Relaxed surfaces of Al2ZnTe4 (Pnma)

Miller indices refer to the conventional cell with roughly a = 14.4 Å, b = 8.3 Å, c = 6.8 Å. A slab's termination, or an adsorbate's site, needn't be the most stable one. Unless it was free, the lattice is the bulk crystal's, which may come from another functional.

A (100) slab (8 Al, 16 Te and 4 Zn atoms), relaxed in r2SCAN+rVV10:
28
Lattice="6.9501 0 0 0 8.3945 0 0 0 26.7142" pbc="T T F"
Te 1.834 2.099 7.102
Te 1.805 6.296 7.174
Zn 4.265 6.296 7.987
Te 5.301 0.202 8.356
Te 5.301 3.996 8.356
Al 1.022 0.091 8.5
Al 1.022 4.106 8.5
Al 4.449 0.053 10.852
Al 4.449 4.144 10.852
Te 1.827 4.343 10.999
Te 1.827 8.248 10.999
Te 5.479 6.296 11.982
Zn 1.034 2.099 12.063
Te 5.282 2.099 12.272
Te 1.668 6.296 14.443
Te 1.471 2.099 14.733
Zn 5.916 6.296 14.651
Te 5.123 0.146 15.716
Te 5.123 4.051 15.716
Al 2.501 4.251 15.863
Al 2.501 8.341 15.863
Al 5.928 4.289 18.214
Al 5.928 8.303 18.214
Te 1.649 4.399 18.358
Te 1.649 8.193 18.358
Zn 2.685 2.099 18.728
Te 5.145 2.099 19.541
Te 5.117 6.296 19.612
